Relaxed surfaces of GaCr4Ni15 (I4/m)

Miller indices refer to the conventional cell with roughly a = 7.9 Å, c = 7.1 Å. A slab's termination, or an adsorbate's site, needn't be the most stable one. Unless it was free, the lattice is the bulk crystal's, which may come from another functional.

A (312) slab (16 Cr, 4 Ga and 60 Ni atoms, net moment 10.5 μB), relaxed in r2SCAN:
80
Lattice="6.5942 0 0 1.0403 16.3336 0 0 0 20.4058" pbc="T T F"
Ga 1.916 5.986 7.027
Cr 5.636 2.726 7.085
Cr 4.747 9.211 7.106
Cr 0.996 12.501 7.075
Cr 3.856 15.759 7.068
Ni 5.194 0.226 7.215
Ni 0.939 1.104 7.188
Ni 3.257 1.913 7.191
Ni 1.456 3.538 7.191
Ni 3.796 4.377 7.186
Ni 6.15 5.186 7.204
Ni 4.271 6.761 7.204
Ni 6.636 7.596 7.188
Ni 2.356 8.416 7.2
Ni 7.135 10.03 7.206
Ni 2.878 10.862 7.18
Ni 5.207 11.7 7.203
Ni 3.38 13.287 7.194
Ni 5.73 14.139 7.178
Ni 1.462 14.983 7.212
Ga 0.011 0.008 9.224
Ni 2.369 0.816 9.184
Ni 4.715 1.646 9.171
Ni 0.494 2.465 9.186
Cr 2.882 3.256 9.184
Ni 5.212 4.101 9.202
Ni 0.98 4.906 9.165
Ni 3.32 5.725 9.212
Cr 5.677 6.555 9.199
Ni 1.454 7.335 9.203
Ni 3.819 8.177 9.194
Ni 6.186 8.987 9.186
Cr 1.955 9.804 9.186
Ni 4.306 10.622 9.18
Ni 6.669 11.451 9.171
Ni 2.43 12.242 9.187
Cr 4.791 13.09 9.18
Ni 7.149 13.88 9.193
Ni 2.935 14.688 9.175
Ni 5.272 15.519 9.196
Cr 3.777 0.569 11.234
Ni 6.146 1.383 11.216
Ni 1.915 2.191 11.217
Ni 4.287 3.03 11.198
Cr 6.653 3.824 11.226
Ni 2.403 4.639 11.183
Ni 4.755 5.468 11.239
Ni 0.529 6.262 11.207
Cr 2.877 7.113 11.229
Ni 5.245 7.905 11.227
Ni 1.022 8.71 11.245
Ni 3.363 9.551 11.218
Ga 5.725 10.357 11.19
Ni 1.501 11.182 11.205
Ni 3.833 12.006 11.231
Ni 6.214 12.822 11.208
Cr 1.98 13.61 11.23
Ni 4.341 14.455 11.211
Ni 6.694 15.249 11.232
Ni 2.469 16.081 11.214
Ni 5.177 0.318 13.196
Ni 3.371 1.933 13.205
Ni 5.698 2.758 13.219
Ni 1.451 3.591 13.206
Ni 6.183 5.161 13.205
Ni 1.934 5.985 13.219
Ni 4.266 6.818 13.217
Ni 2.452 8.433 13.219
Ni 4.772 9.249 13.225
Ni 7.11 10.121 13.195
Ni 5.292 11.698 13.194
Ni 1.028 12.549 13.219
Ni 3.371 13.394 13.205
Ni 1.547 14.979 13.196
Ni 3.889 15.83 13.218
Cr 0.98 1.139 13.311
Cr 6.676 7.622 13.341
Cr 2.893 10.925 13.344
Cr 5.759 14.182 13.328
Ga 3.818 4.372 13.369

A (312) slab with H2O added as an adsorbate (16 Cr, 4 Ga, 2 H, 60 Ni and 1 O atoms, net moment 11.2 μB), relaxed in r2SCAN with the first 40 atoms held:
83
Lattice="6.5942 0 0 1.0403 16.3336 0 0 0 20.4058" pbc="T T F"
Cr 5.636 2.726 5.835
Ga 1.916 5.986 5.777
Cr 0.996 12.501 5.825
Cr 3.856 15.759 5.818
Ni 0.939 1.104 5.938
Ni 3.257 1.913 5.941
Ni 1.456 3.538 5.941
Ni 3.796 4.377 5.936
Ni 6.636 7.596 5.938
Ni 2.356 8.416 5.95
Cr 4.747 9.211 5.856
Ni 2.878 10.862 5.93
Ni 3.38 13.287 5.944
Ni 5.73 14.139 5.928
Ni 5.194 0.226 5.965
Ni 6.15 5.186 5.954
Ni 4.271 6.761 5.954
Ni 7.135 10.03 5.956
Ni 5.207 11.7 5.953
Ni 1.462 14.983 5.962
Ni 2.369 0.816 7.934
Ni 4.715 1.646 7.921
Ni 0.494 2.465 7.936
Cr 2.882 3.256 7.934
Ni 0.98 4.906 7.915
Cr 5.677 6.555 7.949
Ni 3.819 8.177 7.944
Ni 6.186 8.987 7.936
Cr 1.955 9.804 7.936
Ni 4.306 10.622 7.93
Ni 6.669 11.451 7.921
Ni 2.43 12.242 7.937
Cr 4.791 13.09 7.93
Ni 7.149 13.88 7.943
Ni 2.935 14.688 7.925
Ni 5.272 15.519 7.946
Ga 0.011 0.008 7.974
Ni 5.212 4.101 7.952
Ni 3.32 5.725 7.962
Ni 1.454 7.335 7.953
Ni 4.288 3.03 9.949
Ni 2.404 4.641 9.934
Ga 5.729 10.359 9.931
Cr 3.778 0.57 9.985
Ni 6.147 1.383 9.966
Ni 1.916 2.191 9.968
Cr 6.655 3.824 9.977
Ni 4.756 5.468 9.991
Ni 0.529 6.262 9.958
Cr 2.88 7.112 9.976
Ni 5.243 7.902 9.973
Ni 1.022 8.71 9.988
Ni 3.364 9.565 9.977
Ni 1.518 11.182 9.965
Ni 3.831 11.998 10.004
Ni 6.212 12.819 9.955
Cr 1.98 13.611 9.975
Ni 4.341 14.453 9.961
Ni 6.694 15.248 9.98
Ni 2.47 16.081 9.964
Ni 5.18 0.316 11.945
Ni 7.11 10.116 11.931
Ni 5.299 11.692 11.937
Ni 3.367 13.394 11.947
Ni 1.547 14.978 11.943
Ni 3.373 1.932 11.956
Ni 5.7 2.756 11.97
Ni 1.453 3.592 11.957
Ni 6.184 5.163 11.956
Ni 1.936 5.989 11.972
Ni 4.268 6.82 11.97
Ni 2.45 8.432 11.952
Ni 4.783 9.247 11.96
Ni 1.031 12.549 11.955
Ni 3.892 15.827 11.966
Cr 0.984 1.138 12.062
Ga 3.82 4.374 12.12
Cr 6.675 7.626 12.084
Cr 5.762 14.175 12.072
Cr 2.892 10.913 12.209
O 2.827 10.746 14.293
H 3.261 9.907 14.509
H 1.89 10.634 14.515

A (312) slab with NH3 added as an adsorbate (16 Cr, 4 Ga, 3 H, 1 N and 60 Ni atoms, net moment 11.2 μB), relaxed in r2SCAN with the first 40 atoms held:
84
Lattice="6.5942 0 0 1.0403 16.3336 0 0 0 20.4058" pbc="T T F"
Cr 5.636 2.726 5.835
Ga 1.916 5.986 5.777
Cr 0.996 12.501 5.825
Cr 3.856 15.759 5.818
Ni 0.939 1.104 5.938
Ni 3.257 1.913 5.941
Ni 1.456 3.538 5.941
Ni 3.796 4.377 5.936
Ni 6.636 7.596 5.938
Ni 2.356 8.416 5.95
Cr 4.747 9.211 5.856
Ni 2.878 10.862 5.93
Ni 3.38 13.287 5.944
Ni 5.73 14.139 5.928
Ni 5.194 0.226 5.965
Ni 6.15 5.186 5.954
Ni 4.271 6.761 5.954
Ni 7.135 10.03 5.956
Ni 5.207 11.7 5.953
Ni 1.462 14.983 5.962
Ni 2.369 0.816 7.934
Ni 4.715 1.646 7.921
Ni 0.494 2.465 7.936
Cr 2.882 3.256 7.934
Ni 0.98 4.906 7.915
Cr 5.677 6.555 7.949
Ni 3.819 8.177 7.944
Ni 6.186 8.987 7.936
Cr 1.955 9.804 7.936
Ni 4.306 10.622 7.93
Ni 6.669 11.451 7.921
Ni 2.43 12.242 7.937
Cr 4.791 13.09 7.93
Ni 7.149 13.88 7.943
Ni 2.935 14.688 7.925
Ni 5.272 15.519 7.946
Ga 0.011 0.008 7.974
Ni 5.212 4.101 7.952
Ni 3.32 5.725 7.962
Ni 1.454 7.335 7.953
Ni 4.287 3.032 9.948
Ni 2.401 4.64 9.931
Ga 5.723 10.361 9.936
Cr 3.777 0.57 9.986
Ni 6.146 1.386 9.966
Ni 1.914 2.193 9.969
Cr 6.654 3.826 9.976
Ni 4.756 5.469 9.981
Ni 0.525 6.279 9.965
Cr 2.879 7.113 9.968
Ni 5.261 7.906 9.988
Ni 1.013 8.704 10.015
Ni 3.358 9.549 9.964
Ni 1.501 11.181 9.954
Ni 3.833 12.006 9.982
Ni 6.214 12.822 9.957
Cr 1.979 13.611 9.982
Ni 4.341 14.456 9.961
Ni 6.694 15.251 9.982
Ni 2.469 16.082 9.966
Ni 5.178 0.319 11.947
Ni 6.176 5.165 11.944
Ni 7.105 10.121 11.934
Ni 5.291 11.697 11.945
Ni 1.547 14.979 11.948
Ni 3.369 1.934 11.957
Ni 5.697 2.76 11.97
Ni 1.449 3.595 11.958
Ni 1.931 5.992 11.953
Ni 4.26 6.817 11.954
Ni 2.445 8.433 11.954
Ni 4.764 9.257 11.96
Ni 1.031 12.547 11.971
Ni 3.37 13.392 11.956
Ni 3.889 15.83 11.969
Cr 0.981 1.142 12.06
Ga 3.812 4.376 12.117
Cr 2.894 10.921 12.088
Cr 5.761 14.18 12.076
Cr 6.656 7.618 12.225
N 6.615 7.626 14.321
H 6.016 6.886 14.676
H 0.955 7.489 14.695
H 6.261 8.517 14.658
